Relaxed structures from a DFT study of these cases:
- solid Ga(C3H9As)Br3 (C3H9As has SMILES C[As](C)C); molecular crystal, 2 formula units per primitive cell
- gaseous Ga(C3H9As)Br3 (C3H9As has SMILES C[As](C)C); 2 formula units per primitive cell

They can include metastable forms, forms that only their symmetry keeps from distorting, and reference structures, such as a clean host or a free molecule. Many lattices were held, and may come from another functional.

The crystal (Ga(C3H9As)Br3), relaxed in rev-vdW-DF2 with the lattice free:
{"group": "P2_1/m", "cell": {"a": 6.683, "b": 10.666, "c": 7.929, "beta": 113.27}, "sites": [["As", "2e", 0.0575, 0.25, 0.7551], ["Br", "2e", 0.267, 0.75, 0.9217], ["Br", "4f", 0.2784, 0.0696, 0.2207], ["C", "2e", 0.2411, 0.75, 0.4273], ["C", "4f", 0.1998, 0.1049, 0.7013], ["Ga", "2e", 0.0828, 0.25, 0.0744], ["H", "2e", 0.2374, 0.75, 0.5646], ["H", "4f", 0.1203, 0.0194, 0.7214], ["H", "4f", 0.1862, 0.1123, 0.5587], ["H", "4f", 0.3238, 0.6655, 0.4084], ["H", "4f", 0.3716, 0.1053, 0.797]]}

A free molecule (1 As, 3 Br, 3 C, 1 Ga and 9 H atoms), relaxed in rev-vdW-DF2:
17
pbc="F F F"
H 1.571 1.896 0.607
H 2.472 0.363 0.435
H 1.536 0.684 1.944
H 0.929 -2.344 0.274
H -0.856 -2.36 0.356
H 0.099 -1.837 1.795
H -1.545 1.866 0.749
H -2.429 0.316 0.657
H -1.366 0.656 2.076
Br 1.818 1.406 -2.992
Br -0.126 -2.005 -3.193
Br -2.109 1.369 -2.813
C 1.572 0.827 0.856
C 0.049 -1.843 0.698
C -1.503 0.798 0.996
Ga -0.115 0.212 -2.478
As 0.002 -0.003 0.034

A free molecule (1 As, 3 Br, 3 C, 1 Ga and 9 H atoms), relaxed in rev-vdW-DF2:
17
pbc="F F F"
H -1.606 0.764 1.803
H -1.566 1.939 0.45
H -0.244 1.938 1.676
H 0.655 1.734 -1.725
H 1.892 0.442 -1.624
H 1.853 1.745 -0.379
H 0.546 -1.482 1.979
H 1.823 -1.6 0.728
H 1.788 -0.183 1.842
Br -2.698 -2.56 0.311
Br -2.61 0.026 -2.667
Br 0.114 -2.818 -2.444
C -0.953 1.316 1.115
C 1.248 1.114 -1.042
C 1.179 -0.911 1.29
Ga -1.442 -1.485 -1.332
As 0.021 0.021 0.019
